Relaxed point defects in AgAlTe2 (I-42d)

Each is one defect in a periodic cell, named by the atoms that it adds and removes. Nearby atoms may have rearranged, and its site needn't be the most stable one. Unless it was free, the lattice is the bulk crystal's, which may come from another functional.

One Al vacancy (Ag12Al11Te24, charge -3), relaxed in r2SCAN+rVV10:
47
Lattice="-9.5159 3.172 -6.0099 -3.172 9.5159 6.0099 3.172 9.5159 -6.0099" pbc="T T T"
Ag -6.344 12.683 -11.958
Al -3.2 12.55 -8.996
Ag -6.199 9.607 -8.925
Ag -6.486 15.748 -8.925
Te -7.927 7.832 -7.509
Te -4.845 11.446 -7.433
Te -7.88 13.976 -7.388
Ag -3.321 9.603 -6.147
Ag -9.442 15.802 -6.121
Al -6.336 6.333 -6.022
Al -0.054 12.705 -6.007
Al -6.336 18.971 -6.02
Ag -9.451 9.602 -5.857
Ag -3.232 15.741 -5.84
Te -7.607 11.166 -4.617
Te -5.087 14.177 -4.613
Te -7.765 4.762 -4.483
Te -4.911 7.936 -4.51
Te -1.531 11.115 -4.544
Te -7.8 17.438 -4.489
Te 1.427 7.95 -4.435
Al -6.495 9.518 -3.056
Ag -9.401 12.546 -3.09
Ag -3.267 12.826 -3.092
Al -6.219 15.825 -3.07
Ag -3.179 6.368 -2.994
Al 0.009 9.684 -2.955
Al 0.007 15.847 -2.993
Ag -3.18 19.023 -2.997
Te -4.751 10.923 -1.562
Te -7.933 14.433 -1.558
Te -1.588 1.732 -1.488
Te -4.777 4.625 -1.534
Te -7.935 7.967 -1.483
Te -1.562 8.072 -1.509
Te -11.093 10.971 -1.492
Te -1.599 14.412 -1.486
Te -4.778 17.35 -1.45
Ag -6.3 12.714 -0.089
Al -3.171 9.514 -0.026
Al -3.151 15.915 0.016
Te -8.016 11.094 1.425
Te -1.718 4.751 1.497
Te -4.618 7.913 1.499
Te -1.7 11.082 1.51
Te -4.608 14.277 1.5
Al -3.139 12.685 3.009

One Al vacancy (Ag12Al11Te24, charge -2, atomic moments summing to 0.7 μB), relaxed in r2SCAN+rVV10:
47
Lattice="-9.5159 3.172 -6.0099 -3.172 9.5159 6.0099 3.172 9.5159 -6.0099" pbc="T T T"
Ag -6.336 12.689 -11.969
Ag -6.223 9.574 -8.953
Al -3.198 12.586 -9.005
Ag -6.46 15.773 -8.948
Te -7.932 7.831 -7.503
Te -4.876 11.427 -7.465
Te -7.857 13.998 -7.412
Ag -3.315 9.619 -6.104
Ag -9.448 15.817 -6.071
Al -6.329 6.337 -6.026
Al -0.033 12.698 -6.015
Al -6.332 18.988 -6.017
Ag -9.465 9.589 -5.857
Ag -3.242 15.732 -5.845
Te -7.612 11.173 -4.64
Te -5.114 14.182 -4.618
Te -7.77 4.772 -4.486
Te 1.446 7.937 -4.46
Te -4.912 7.952 -4.509
Te -1.514 11.131 -4.518
Te -7.782 17.43 -4.486
Ag -9.401 12.537 -3.095
Ag -3.284 12.833 -3.099
Ag -3.184 6.371 -3
Al -6.49 9.534 -3.048
Al 0.019 9.619 -2.966
Al -6.227 15.82 -3.035
Al 0.007 15.852 -2.986
Ag -3.167 19.022 -3.008
Te -4.748 10.932 -1.563
Te -7.938 14.416 -1.551
Te -1.579 1.725 -1.497
Te -4.775 4.63 -1.523
Te -7.928 7.979 -1.474
Te -1.564 8.062 -1.504
Te -11.09 10.974 -1.491
Te -1.603 14.397 -1.494
Te -4.777 17.369 -1.449
Ag -6.303 12.705 -0.081
Al -3.176 9.514 -0.019
Al -3.165 15.9 0.016
Te -8.021 11.1 1.445
Te -1.718 4.749 1.507
Te -4.621 7.902 1.493
Te -1.695 11.072 1.513
Te -4.617 14.273 1.502
Al -3.136 12.687 3.006

One interstitial Te atom (Ag12Al12Te25, charge -2), loosely relaxed in r2SCAN+rVV10:
49
Lattice="-9.5159 3.172 -6.0099 -3.172 9.5159 6.0099 3.172 9.5159 -6.0099" pbc="T T T"
Ag -6.311 12.732 -11.868
Al -3.288 12.771 -8.912
Ag -6.275 9.56 -8.822
Te -7.791 14.047 -7.606
Te -7.842 7.746 -7.433
Te -4.606 11.164 -7.322
Ag -2 9.535 -6.869
Te -3.59 7.305 -6.462
Al -6.018 6.335 -6.037
Al -6.331 12.584 -5.977
Ag -9.309 15.666 -6.007
Ag -3.161 15.849 -5.917
Al -6.595 18.968 -5.761
Te -1.421 11.026 -4.607
Te -7.917 11.058 -4.553
Te -7.764 4.849 -4.49
Te 1.536 7.821 -4.49
Te -4.989 14.251 -4.499
Te -7.916 17.3 -4.305
Te -5.391 7.98 -3.928
Ag -9.951 12.327 -3.199
Ag -3.195 6.516 -3.075
Al 0.083 9.475 -3.089
Ag -3.218 12.616 -3.131
Ag -9.434 6.458 -2.964
Al -0.185 15.813 -2.973
Al -6.645 9.731 -2.681
Al -6.471 15.655 -2.724
Te -3.825 16.925 -2.191
Te -8.297 13.914 -1.725
Te -1.513 8.094 -1.551
Te -4.727 4.68 -1.488
Te -1.484 14.083 -1.482
Te -1.454 1.828 -1.413
Te -11.318 10.841 -1.375
Te -4.823 11.109 -1.408
Te -8.1 8.137 -1.202
Ag -0.047 6.231 -0.059
Al -3.148 9.552 -0.13
Al -3.028 15.729 -0.063
Al -3.159 3.225 0.022
Ag -6.48 12.832 0.055
Te -4.571 8.056 1.444
Te -1.746 11.114 1.43
Te -8.244 11.182 1.549
Te -4.611 14.31 1.54
Te -1.757 4.799 1.568
Ag -6.312 9.946 3.024
Al -3.081 12.751 3

One interstitial Te atom (Ag12Al12Te25, charge -1, atomic moments summing to 0.6 μB), loosely relaxed in r2SCAN+rVV10:
49
Lattice="-9.5159 3.172 -6.0099 -3.172 9.5159 6.0099 3.172 9.5159 -6.0099" pbc="T T T"
Ag -6.377 12.658 -11.936
Al -3.28 12.779 -8.952
Ag -6.277 9.599 -8.887
Te -7.846 14.072 -7.594
Te -7.826 7.77 -7.475
Te -4.642 11.217 -7.372
Ag -2.005 9.747 -6.958
Te -3.561 7.536 -6.364
Al -6.153 6.284 -6.026
Al -6.336 12.639 -5.995
Ag -9.369 15.695 -6
Ag -3.205 15.801 -5.884
Al -6.522 18.972 -5.81
Te -7.873 11.058 -4.565
Te -1.444 11.061 -4.575
Te -7.855 4.774 -4.528
Te 1.472 7.836 -4.494
Te -5.06 14.29 -4.458
Te -7.914 17.344 -4.354
Te -5.377 7.674 -3.859
Al 0.038 9.492 -3.074
Ag -9.824 12.405 -3.138
Ag -3.234 12.69 -3.127
Ag -9.449 6.419 -2.957
Al -0.096 15.808 -2.984
Ag -3.075 6.337 -2.918
Al -6.57 9.662 -2.805
Al -6.531 15.785 -2.684
Te -4.002 16.952 -2.153
Te -8.207 13.99 -1.624
Te -1.526 8.096 -1.51
Te -4.786 11.039 -1.481
Te -1.494 14.154 -1.497
Te -1.467 1.828 -1.42
Te -4.755 4.644 -1.439
Te -11.246 10.858 -1.4
Te -8.041 8.116 -1.268
Ag -0.008 6.248 -0.063
Al -3.169 9.528 -0.074
Al -3.058 15.738 -0.059
Al -3.154 3.209 0.047
Ag -6.401 12.715 0.043
Te -1.713 4.792 1.544
Te -4.6 7.998 1.479
Te -1.739 11.092 1.459
Te -4.611 14.268 1.502
Te -8.207 11.166 1.551
Ag -6.257 9.898 2.991
Al -3.086 12.738 2.996

One interstitial Al atom (Ag12Al13Te24, charge +3), relaxed in r2SCAN+rVV10:
49
Lattice="-9.5159 3.172 -6.0099 -3.172 9.5159 6.0099 3.172 9.5159 -6.0099" pbc="T T T"
Ag -6.332 12.652 -11.979
Ag -6.338 9.521 -8.994
Ag -6.384 15.859 -8.995
Te -8.019 7.88 -7.52
Te -4.728 11.218 -7.536
Te -7.935 14.121 -7.504
Al -6.318 12.672 -6.054
Al -6.57 6.354 -6.016
Ag -3.166 9.509 -6.023
Al -0.026 12.729 -5.98
Ag -9.456 15.837 -5.989
Al -3.166 6.354 -5.809
Te -5.004 7.954 -4.567
Te -4.832 14.237 -4.564
Te -7.846 4.737 -4.465
Te -7.737 11.067 -4.522
Te -1.475 11.086 -4.527
Te -7.815 17.49 -4.52
Te 1.475 7.95 -4.45
Ag -3.16 6.352 -3.166
Al -6.323 15.847 -3.22
Ag -9.578 12.546 -3.139
Al -6.325 3.189 -2.993
Al -0.039 9.528 -2.984
Ag -3.142 12.69 -3.031
Al -6.405 9.645 -2.802
Te -4.702 4.666 -1.557
Te -7.923 8.018 -1.486
Te -1.658 8.053 -1.527
Te -11.1 10.99 -1.479
Te -4.689 11.025 -1.458
Te -1.505 14.338 -1.541
Te -7.931 14.493 -1.493
Te -4.736 17.221 -1.49
Te -1.635 1.662 -1.404
Ag -6.281 6.33 -0.021
Ag -0.079 6.42 0.045
Al -9.503 9.519 -0.031
Ag -6.351 12.679 0.016
Al -2.931 15.842 -0.02
Al -3.193 9.485 0.065
Te -4.505 14.252 1.443
Te -1.704 4.758 1.512
Te -8.078 11.121 1.49
Te -1.709 11.132 1.519
Te -4.657 7.9 1.552
Ag -6.28 9.646 2.889
Al -3.128 6.345 3.009
Al -3.145 12.526 3.184

Te in place of one Ag atom (Ag11Al12Te25, charge +1), loosely relaxed in r2SCAN+rVV10:
48
Lattice="-9.5159 3.172 -6.0099 -3.172 9.5159 6.0099 3.172 9.5159 -6.0099" pbc="T T T"
Ag -6.245 9.423 -9.051
Ag -6.411 15.953 -8.874
Te -4.779 11.232 -7.569
Te -7.921 7.811 -7.518
Te -7.939 14.12 -7.512
Al -6.234 6.396 -6.096
Ag -3.17 9.549 -6.074
Ag -9.497 9.559 -6.028
Al -6.349 12.667 -6.02
Ag -3.168 15.88 -5.944
Te 2.63 10.121 -5.557
Te -1.45 11.087 -4.562
Te -7.751 17.381 -4.569
Te -4.827 7.961 -4.542
Te -7.787 11.091 -4.504
Te -4.865 14.226 -4.532
Te 1.332 7.744 -4.443
Te -7.614 4.993 -4.338
Al -6.34 15.793 -3.056
Ag -3.235 18.892 -3.1
Al -6.296 3.129 -2.999
Ag -3.163 6.352 -3.016
Al -6.313 9.514 -3.027
Al -0.033 9.531 -3.005
Ag -3.177 12.624 -3.034
Ag -9.546 12.554 -2.923
Te -1.824 1.891 -1.722
Te -1.552 14.332 -1.577
Te -4.8 4.699 -1.512
Te -7.847 8.062 -1.485
Te -1.601 8.062 -1.511
Te -4.752 10.968 -1.495
Te -7.924 14.351 -1.544
Te -4.794 17.272 -1.525
Te -11.135 10.939 -1.38
Al -3.202 15.741 -0.154
Al -9.485 9.483 -0.053
Al -3.247 3.289 0.036
Al -3.182 9.503 -0.004
Ag -0.021 12.649 0.012
Ag -6.336 12.679 0.004
Te -1.665 4.771 1.479
Te -4.563 7.891 1.529
Te -1.666 11.023 1.516
Te -8.052 11.085 1.48
Te -4.615 14.263 1.493
Al -3.057 12.704 2.909
Al -3.081 6.334 3.037

Te in place of one Ag atom (Ag11Al12Te25, charge +2, atomic moments summing to 0.6 μB), loosely relaxed in r2SCAN+rVV10:
48
Lattice="-9.5159 3.172 -6.0099 -3.172 9.5159 6.0099 3.172 9.5159 -6.0099" pbc="T T T"
Ag -6.228 9.485 -8.962
Te -7.906 7.842 -7.494
Te -4.754 11.282 -7.516
Te -7.891 14.2 -7.511
Al -6.322 6.352 -6.011
Ag -3.22 9.534 -6.022
Ag -9.486 9.555 -6
Al -6.34 12.711 -5.996
Ag -9.53 15.812 -5.976
Ag -3.185 15.907 -5.968
Al -0.16 12.844 -5.919
Al -6.222 18.913 -5.898
Te -7.828 4.714 -4.604
Te -4.898 7.947 -4.504
Te -7.79 11.123 -4.497
Te -1.504 11.111 -4.512
Te -4.868 14.279 -4.496
Te -7.798 17.393 -4.497
Te 1.342 7.783 -4.38
Ag -9.475 6.318 -3.072
Al -6.353 3.196 -3.027
Ag -3.161 6.411 -3.01
Al -6.324 9.546 -2.997
Ag -3.178 12.713 -2.97
Ag -9.433 12.751 -2.99
Al -6.331 15.83 -2.992
Ag -3.11 18.955 -2.953
Al -0.034 9.645 -2.941
Te -1.83 2.02 -1.634
Te -10.876 10.825 -1.562
Te -4.811 4.738 -1.543
Te -7.912 8.028 -1.547
Te -1.555 8.077 -1.504
Te -4.745 10.988 -1.48
Te -1.543 14.394 -1.484
Te -4.782 17.338 -1.49
Te -7.884 14.402 -1.444
Te -0.514 18.653 -0.503
Al -3.247 15.782 -0.08
Al -3.155 9.533 -0.005
Ag -6.343 12.643 0.038
Te -1.683 4.768 1.478
Te -4.571 7.924 1.513
Te -4.657 14.283 1.513
Te -8.02 11.072 1.565
Te -1.71 11.079 1.556
Al -3.144 6.3 2.99
Al -3.096 12.772 2.964

Ag in place of one Te atom (Ag13Al12Te23, charge -1), relaxed in r2SCAN+rVV10:
48
Lattice="-9.5159 3.172 -6.0099 -3.172 9.5159 6.0099 3.172 9.5159 -6.0099" pbc="T T T"
Ag -6.197 9.691 -9.186
Al -3.595 12.603 -8.978
Ag -6.343 15.86 -8.989
Te -7.955 8.054 -7.784
Te -7.842 14.055 -7.525
Te -4.727 10.978 -7.248
Al -6.786 6.425 -6.066
Al -6.317 12.577 -5.953
Ag -9.447 15.796 -6.031
Ag -3.003 9.308 -5.817
Te -4.984 7.842 -4.558
Te 1.458 8.004 -4.598
Te -7.748 17.427 -4.554
Ag -7.686 4.779 -4.49
Te -1.415 11.123 -4.465
Te -4.882 14.263 -4.519
Te -7.846 11.093 -4.434
Ag -3.274 6.296 -2.988
Al -6.29 9.482 -3.04
Al 0.009 9.495 -3.002
Ag -3.182 12.693 -2.977
Ag -9.478 12.792 -2.952
Al -6.356 15.828 -2.989
Te -4.812 4.461 -1.571
Te -4.681 17.307 -1.57
Te -1.5 1.78 -1.479
Te -7.845 7.988 -1.522
Te -1.643 8.061 -1.543
Te -11.005 10.981 -1.467
Te -4.811 11.006 -1.47
Te -1.519 14.393 -1.509
Te -8.026 14.567 -1.443
Al -3.171 3.197 -0.012
Ag -6.219 6.253 -0.021
Ag 0.014 6.381 -0.046
Al -9.399 9.483 0.008
Al -3.183 9.546 -0.012
Ag -12.591 12.733 -0.033
Ag -6.523 12.697 -0.023
Al -3.149 15.846 -0.035
Te -4.695 14.294 1.412
Te -1.663 4.763 1.485
Te -4.591 7.923 1.515
Te -1.728 11.129 1.497
Te -8.133 11.114 1.594
Al -3.193 12.794 2.941
Al -3.098 6.367 3.023
Ag -6.273 9.598 2.991

Ag in place of one Te atom (Ag13Al12Te23, charge -3), relaxed in r2SCAN+rVV10:
48
Lattice="-9.5159 3.172 -6.0099 -3.172 9.5159 6.0099 3.172 9.5159 -6.0099" pbc="T T T"
Ag -6.219 14.279 -9.605
Ag -6.282 9.584 -8.99
Al -4.066 13.753 -8.279
Te -7.876 7.808 -7.55
Te -4.708 11.205 -7.371
Te -7.937 14.092 -7.42
Ag -9.486 15.98 -6.016
Ag -9.528 3.326 -5.904
Al -6.469 6.066 -5.94
Ag -9.519 9.369 -5.928
Ag -3.09 9.461 -5.908
Al -6.372 12.546 -5.93
Ag -7.103 3.971 -4.81
Te -4.918 7.902 -4.557
Te -4.81 14.261 -4.629
Te -7.71 17.552 -4.585
Te 1.426 7.886 -4.543
Te -1.326 11.076 -4.486
Te -7.864 11.066 -4.387
Al -6.228 15.915 -3.157
Ag -3.102 12.7 -3.066
Ag -3.247 6.358 -2.983
Al -6.308 9.449 -2.996
Al 0.036 9.449 -2.949
Ag -9.495 12.824 -2.909
Te -1.537 1.702 -1.603
Te -8.005 8.023 -1.627
Te -1.582 14.482 -1.552
Te -7.762 14.561 -1.62
Te -4.68 17.41 -1.613
Te -4.569 4.455 -1.474
Te -4.707 10.981 -1.546
Te -11.183 11.086 -1.494
Te -1.571 7.992 -1.446
Ag -6.26 6.299 -0.257
Al -9.416 9.643 -0.114
Ag -6.428 12.608 -0.086
Al -3.157 9.523 -0.015
Al -3.24 15.873 -0.031
Al -2.95 3.183 0.089
Te -4.708 14.262 1.439
Te -4.673 7.965 1.456
Te -1.701 11.162 1.454
Te -8.356 11.386 1.454
Te -1.536 4.609 1.779
Ag -6.484 9.801 2.798
Al -3.113 6.393 2.929
Al -3.162 12.774 2.97

Ag in place of one Te atom (Ag13Al12Te23, charge -2, atomic moments summing to 0.4 μB), relaxed in r2SCAN+rVV10:
48
Lattice="-9.5159 3.172 -6.0099 -3.172 9.5159 6.0099 3.172 9.5159 -6.0099" pbc="T T T"
Ag -5.727 14.916 -9.277
Ag -6.302 9.691 -9.118
Al -3.984 13.675 -7.842
Te -7.918 7.876 -7.695
Te -7.88 14.08 -7.54
Te -4.739 11.128 -7.293
Al -6.784 5.932 -6.196
Ag -9.437 15.894 -6.059
Ag -8.884 4.352 -6.005
Ag -3.256 9.228 -5.852
Al -6.44 12.525 -5.93
Al 0.144 12.667 -5.877
Te 1.557 8.096 -4.688
Te -5.208 7.639 -4.627
Te -4.905 14.233 -4.569
Te -7.737 17.517 -4.557
Te -1.432 11.005 -4.533
Ag -6.805 3.978 -4.388
Te -7.955 11.033 -4.409
Ag -3.227 6.417 -3.141
Al -6.42 9.352 -3.063
Ag -3.143 12.659 -3.078
Al -6.314 15.882 -3.069
Al 0.038 9.434 -3.02
Ag -9.675 12.728 -2.932
Te -1.527 1.744 -1.562
Te -8.036 7.963 -1.561
Te -4.766 10.869 -1.643
Te -7.912 14.445 -1.627
Te -1.579 14.411 -1.57
Te -4.713 17.377 -1.578
Te -4.492 4.499 -1.505
Te -1.579 7.972 -1.522
Te -11.258 11.071 -1.366
Ag -6.258 6.24 -0.157
Ag -6.387 12.581 -0.152
Al -3.186 9.481 -0.074
Al -9.449 9.624 -0.078
Al -3.111 15.934 -0.054
Ag -0.051 6.166 0.025
Te -4.682 14.319 1.321
Te -1.757 11.144 1.397
Te -4.637 7.912 1.471
Te -8.23 11.309 1.478
Te -1.528 4.565 1.762
Ag -6.415 9.676 2.873
Al -3.22 12.8 2.883
Al -3.088 6.356 2.987

Ag in place of one Te atom (Ag13Al12Te23, charge -4, atomic moments summing to 0.4 μB), loosely relaxed in r2SCAN+rVV10:
48
Lattice="-9.5159 3.172 -6.0099 -3.172 9.5159 6.0099 3.172 9.5159 -6.0099" pbc="T T T"
Ag -6.238 14.721 -9.706
Ag -6.319 9.516 -9.04
Al -4.367 13.843 -8.023
Te -7.908 7.771 -7.563
Te -4.675 11.089 -7.466
Te -7.971 14.11 -7.469
Al -6.175 12.682 -6.096
Ag -9.482 15.914 -5.982
Ag -9.409 3.553 -5.901
Al -6.622 5.928 -5.932
Ag -9.452 9.428 -5.921
Ag -3.158 9.427 -5.85
Te -4.998 7.841 -4.567
Te 1.497 7.97 -4.574
Te -7.676 17.491 -4.573
Ag -7.098 3.955 -4.513
Te -1.354 11.075 -4.506
Te -7.743 11.165 -4.508
Te -4.77 14.287 -4.489
Al -6.313 9.485 -3.055
Ag -3.306 6.363 -2.951
Al 0.024 9.456 -2.971
Ag -3.048 12.694 -2.99
Al -6.222 15.895 -3.04
Ag -9.447 12.746 -2.946
Te -1.581 1.675 -1.659
Te -7.994 8.051 -1.653
Te -4.645 4.37 -1.591
Te -7.816 14.534 -1.574
Te -1.57 7.974 -1.469
Te -4.704 10.961 -1.538
Te -11.17 11.104 -1.458
Te -1.519 14.487 -1.504
Te -4.664 17.431 -1.55
Ag -6.293 6.218 -0.286
Al -9.414 9.621 -0.103
Ag -6.421 12.603 -0.078
Al -3.01 3.189 0.012
Al -3.159 9.491 -0.018
Al -3.178 15.903 -0.006
Te -4.645 7.874 1.423
Te -4.698 14.295 1.43
Te -1.717 11.118 1.477
Te -8.339 11.351 1.454
Te -1.508 4.573 1.69
Ag -6.47 9.692 2.724
Al -3.196 12.76 2.948
Al -3.041 6.371 2.952

Ag in place of one Al atom (Ag13Al11Te24, charge -2), relaxed in r2SCAN+rVV10:
48
Lattice="-9.5159 3.172 -6.0099 -3.172 9.5159 6.0099 3.172 9.5159 -6.0099" pbc="T T T"
Ag -6.369 12.7 -11.967
Ag -6.322 9.475 -9.073
Al -3.161 12.581 -9.055
Te -4.731 11.18 -7.643
Te -7.99 14.208 -7.592
Te -7.934 7.81 -7.514
Ag -3.255 9.532 -6.062
Al -6.335 6.343 -6.02
Ag -9.512 9.52 -5.966
Ag -6.352 12.677 -6.02
Al -0.069 12.694 -6.022
Al -6.325 18.975 -6.014
Ag -3.146 15.824 -5.906
Te -1.542 11.109 -4.555
Te -7.763 4.748 -4.511
Te -4.919 7.94 -4.5
Te 1.419 7.952 -4.465
Te -7.756 17.384 -4.516
Te -7.867 11.046 -4.426
Te -4.82 14.277 -4.421
Ag -9.549 6.344 -3.053
Ag -3.187 6.365 -2.993
Al -6.449 9.492 -3
Al -0.028 9.628 -3.012
Ag -9.526 12.655 -2.951
Al -6.23 15.847 -3.016
Al 0.005 15.856 -2.984
Ag -3.179 19.036 -3.004
Ag -3.141 12.712 -2.937
Te -1.601 1.732 -1.49
Te -4.79 4.619 -1.544
Te -7.926 7.963 -1.468
Te -1.568 8.073 -1.517
Te -4.752 10.919 -1.526
Te -7.917 14.442 -1.531
Te -4.752 17.358 -1.454
Te -11.123 10.95 -1.439
Te -1.566 14.436 -1.443
Ag -6.289 12.722 -0.076
Al -3.154 9.513 -0.009
Ag 0.004 12.65 -0.016
Al -3.165 15.902 0.012
Te -7.992 11.093 1.406
Te -1.771 4.766 1.468
Te -4.595 7.945 1.524
Te -1.718 11.096 1.528
Te -4.622 14.288 1.505
Al -3.174 12.691 3.011

Ag in place of one Al atom (Ag13Al11Te24, charge -1, atomic moments summing to 0.7 μB), relaxed in r2SCAN+rVV10:
48
Lattice="-9.5159 3.172 -6.0099 -3.172 9.5159 6.0099 3.172 9.5159 -6.0099" pbc="T T T"
Ag -6.365 12.709 -11.976
Ag -6.325 9.444 -9.092
Te -4.763 11.197 -7.675
Te -7.959 14.182 -7.603
Te -7.935 7.814 -7.511
Ag -3.268 9.564 -6.07
Al -6.332 6.351 -6.02
Ag -9.52 9.511 -5.967
Ag -6.333 12.673 -5.987
Al -0.054 12.689 -6.026
Ag -9.5 15.815 -6.033
Al -6.321 18.986 -6.011
Ag -3.146 15.837 -5.925
Te -7.768 4.759 -4.516
Te 1.439 7.942 -4.478
Te -4.912 7.957 -4.509
Te -1.532 11.113 -4.541
Te -7.746 17.369 -4.521
Te -7.881 11.047 -4.431
Te -4.828 14.314 -4.424
Al -6.321 3.098 -3.059
Ag -9.546 6.351 -3.061
Ag -3.197 6.366 -3.003
Al -6.436 9.502 -2.996
Al -0.034 9.573 -3.015
Ag -3.161 12.71 -2.951
Al -6.25 15.853 -2.965
Al 0.006 15.854 -2.978
Ag -9.538 12.648 -2.949
Te -1.595 1.729 -1.494
Te -4.786 4.625 -1.534
Te -7.927 7.971 -1.473
Te -1.579 8.057 -1.511
Te -4.753 10.929 -1.521
Te -7.927 14.423 -1.52
Te -1.582 14.414 -1.458
Te -11.128 10.947 -1.434
Te -4.745 17.379 -1.443
Ag -6.293 12.717 -0.062
Al -3.152 9.516 -0.002
Al -3.174 15.891 0.027
Te -7.994 11.091 1.423
Te -1.765 4.759 1.48
Te -4.593 7.937 1.52
Te -1.709 11.097 1.526
Te -4.629 14.283 1.511
Ag -6.337 9.518 2.999
Al -3.171 12.694 3.013

Al in place of one Te atom (Ag12Al13Te23, charge -3), loosely relaxed in r2SCAN+rVV10:
48
Lattice="-9.5159 3.172 -6.0099 -3.172 9.5159 6.0099 3.172 9.5159 -6.0099" pbc="T T T"
Ag -6.292 12.672 -11.94
Ag -6.269 9.548 -9.006
Te -7.887 7.823 -7.565
Te -4.656 11.199 -7.499
Te -7.873 14.133 -7.512
Al -6.287 12.611 -6.061
Ag -9.475 9.468 -6.013
Ag -9.461 15.841 -6.001
Ag -3.148 9.477 -5.937
Al -6.639 6.115 -5.79
Te -4.927 7.885 -4.553
Te -4.827 14.247 -4.571
Al -8.186 4.703 -4.505
Te 1.435 7.879 -4.537
Te -7.77 11.098 -4.491
Te -1.376 11.082 -4.508
Te -7.73 17.454 -4.537
Al -6.546 3.385 -3.249
Ag -9.348 6.367 -3.125
Ag -3.232 6.349 -2.974
Al -6.292 9.469 -3.029
Al 0.059 9.495 -2.991
Ag -9.453 12.726 -2.953
Ag -3.106 12.691 -3.016
Al -6.307 15.803 -3.041
Te -1.553 1.684 -1.537
Te -4.744 4.531 -1.531
Te -7.906 8.076 -1.496
Te -1.574 8.054 -1.498
Te -11.097 10.996 -1.503
Te -4.739 10.989 -1.514
Te -1.555 14.43 -1.483
Te -7.934 14.514 -1.501
Te -4.736 17.295 -1.521
Ag -6.254 6.316 -0.08
Ag -6.471 12.653 -0.074
Al -3.109 3.183 -0.039
Al -3.15 9.54 -0.01
Al -9.449 9.573 -0.008
Al -3.224 15.814 0.028
Te -1.712 4.763 1.538
Te -4.61 7.946 1.478
Te -1.716 11.12 1.514
Te -4.708 14.216 1.479
Te -8.077 11.107 1.558
Al -3.132 6.367 2.986
Ag -6.336 9.511 2.99
Al -3.177 12.736 3.025

Al in place of one Te atom (Ag12Al13Te23, charge -2, atomic moments summing to 0.3 μB), relaxed in r2SCAN+rVV10:
48
Lattice="-9.5159 3.172 -6.0099 -3.172 9.5159 6.0099 3.172 9.5159 -6.0099" pbc="T T T"
Ag -6.5 13.215 -11.519
Ag -6.531 15.25 -9.473
Ag -6.27 9.58 -9.092
Te -7.881 7.876 -7.611
Te -4.694 11.191 -7.5
Te -7.985 14.082 -7.397
Al -6.409 6.313 -5.999
Ag -9.469 9.48 -5.994
Ag -3.072 9.563 -5.966
Al -6.3 12.615 -6.016
Ag -9.537 15.903 -5.95
Te -4.818 7.952 -4.572
Te -4.817 14.258 -4.576
Te -7.721 17.466 -4.561
Al -7.646 4.777 -4.517
Te 1.432 7.943 -4.545
Te -7.78 11.091 -4.457
Te -1.361 11.123 -4.466
Al -6.366 3.201 -3.124
Al -6.289 15.835 -3.079
Ag -3.231 6.3 -2.993
Al -6.331 9.41 -3.03
Al 0.006 9.463 -2.959
Ag -3.171 12.661 -2.997
Ag -9.543 12.634 -2.898
Te -8.073 7.936 -1.726
Te -1.605 1.743 -1.555
Te -7.896 14.472 -1.575
Te -4.74 4.553 -1.471
Te -1.608 8.01 -1.487
Te -4.783 10.934 -1.507
Te -1.58 14.422 -1.513
Te -4.742 17.309 -1.524
Te -11.225 11.114 -1.287
Ag -6.369 6.404 -0.155
Al -9.45 9.528 -0.114
Al -3.091 3.238 0.032
Al -3.17 9.516 -0.002
Ag -6.422 12.681 -0.042
Al -3.192 15.849 -0.003
Te -4.595 7.867 1.454
Te -7.999 11 1.49
Te -1.72 11.086 1.529
Te -4.657 14.249 1.468
Te -1.648 4.776 1.61
Ag -6.272 9.442 2.976
Al -3.164 12.729 3.008
Al -3.096 6.411 3.075

Al in place of one Ag atom (Ag11Al13Te24, charge +2), relaxed in r2SCAN+rVV10:
48
Lattice="-9.5159 3.172 -6.0099 -3.172 9.5159 6.0099 3.172 9.5159 -6.0099" pbc="T T T"
Ag -6.333 9.527 -9.023
Al -3.181 12.592 -8.969
Te -7.95 7.842 -7.525
Te -4.784 11.197 -7.464
Te -7.909 14.168 -7.5
Al -6.347 6.361 -6.099
Ag -3.224 9.453 -5.965
Al -6.36 12.692 -5.98
Ag -9.497 15.866 -5.999
Al -0.042 12.693 -5.945
Al -6.328 19.029 -5.939
Te -7.861 4.69 -4.555
Te 1.523 7.999 -4.566
Te -4.963 7.873 -4.477
Te -7.832 11.117 -4.485
Te -1.497 11.081 -4.511
Te -4.878 14.283 -4.522
Te -7.809 17.448 -4.493
Al -0.086 15.871 -3.056
Ag -9.543 6.347 -3.028
Ag -3.182 6.343 -3.009
Al -6.373 9.528 -3.003
Al 0.001 9.595 -2.98
Ag -9.516 12.717 -2.972
Ag -3.202 12.687 -3.007
Al -6.331 15.853 -3.016
Ag -3.155 19.003 -2.986
Te -1.561 8.05 -1.558
Te -1.513 1.667 -1.459
Te -4.751 4.598 -1.529
Te -7.991 8.082 -1.524
Te -11.178 11.043 -1.451
Te -4.77 10.974 -1.51
Te -7.906 14.393 -1.495
Te -1.57 14.374 -1.524
Te -4.768 17.328 -1.491
Al -3.155 9.516 -0.062
Al -3.164 15.836 -0.081
Al -0.002 0.008 0
Ag -6.363 6.346 -0.04
Ag -0.007 6.384 0.013
Ag -6.29 12.713 0.021
Te -4.647 7.951 1.439
Te -1.723 4.792 1.499
Te -8.016 11.115 1.514
Te -1.685 11.073 1.466
Te -4.578 14.301 1.526
Al -3.08 12.687 2.947
